Relaxed crystal structures

Sn2OF2 (C2/m), relaxed in HSE06+D3:
{"group": "C2/m", "cell": {"a": 9.171, "b": 7.891, "c": 5.049, "beta": 97.99}, "sites": [["Sn", "4g", 0, 0.2071, 0], ["Sn", "4i", 0.2877, 0, 0.4919], ["O", "4i", 0.1098, 0, 0.1953], ["F", "8j", 0.1741, 0.182, 0.701]]}

NaSnF3 (R3c), relaxed in HSE06+D3:
{"group": "R3c", "cell": {"a": 6.248, "c": 14.606}, "sites": [["Sn", "6a", 0, 0, 0], ["Na", "6a", 0, 0, 0.2172], ["F", "18b", -0.0767, 0.2033, 0.0947]]}

LiSnF3 (R3m), relaxed in HSE06+D3:
{"group": "R3m", "cell": {"a": 5.648, "c": 7.08}, "sites": [["Li", "3a", 0, 0, 0], ["Sn", "3a", 0, 0, 0.4296], ["F", "9b", 0.1765, 0.8235, 0.8874]]}

RbSnF3 (R3m), relaxed in HSE06+D3:
{"group": "R3m", "cell": {"a": 7.038, "c": 7.336}, "sites": [["Sn", "3a", 0, 0, 0], ["Rb", "3a", 0, 0, 0.4953], ["F", "9b", 0.1313, 0.8687, 0.8182]]}

ZnSn2F6 (R3), relaxed in HSE06+D3:
{"group": "R3", "cell": {"a": 5.914, "c": 14.954}, "sites": [["Zn", "3a", 0, 0, 0], ["Sn", "3a", 0, 0, 0.2003], ["Sn", "3a", 0, 0, 0.7014], ["F", "9b", -0.1349, 0.2101, -0.0575], ["F", "9b", 0.0801, -0.2015, 0.0999]]}

Sn2OF2 (Amm2), relaxed in HSE06+D3:
{"group": "Amm2", "cell": {"a": 3.526, "b": 7.808, "c": 6.441}, "sites": [["Sn", "2a", 0, 0, 0], ["Sn", "2b", 0.5, 0, 0.4868], ["O", "2a", 0, 0, 0.6794], ["F", "4e", 0.5, 0.1931, 0.9475]]}

LiSnF3 (P63mc), relaxed in HSE06+D3:
{"group": "P6_3mc", "cell": {"a": 5.617, "c": 4.904}, "sites": [["Li", "2a", 0, 0, 0], ["Sn", "2b", "1/3", "2/3", 0.0256], ["F", "6c", 0.1629, 0.8371, 0.7572]]}

LiSnF3 (R-3), relaxed in HSE06+D3:
{"group": "R-3", "cell": {"a": 4.958, "c": 21.33}, "sites": [["Sn", "6c", 0, 0, 0.107], ["Li", "6c", 0, 0, 0.3332], ["F", "18f", 0.3372, -0.0012, 0.0534]]}

LiSnF3 (Cmc21), relaxed in HSE06+D3:
{"group": "Cmc2_1", "cell": {"a": 5.513, "b": 5.591, "c": 8.537}, "sites": [["Li", "4a", 0, 0.9865, 0.973], ["Sn", "4a", 0, 0.4133, 0.1893], ["F", "4a", 0, 0.0419, 0.2543], ["F", "8b", 0.2381, 0.2614, 0.0204]]}
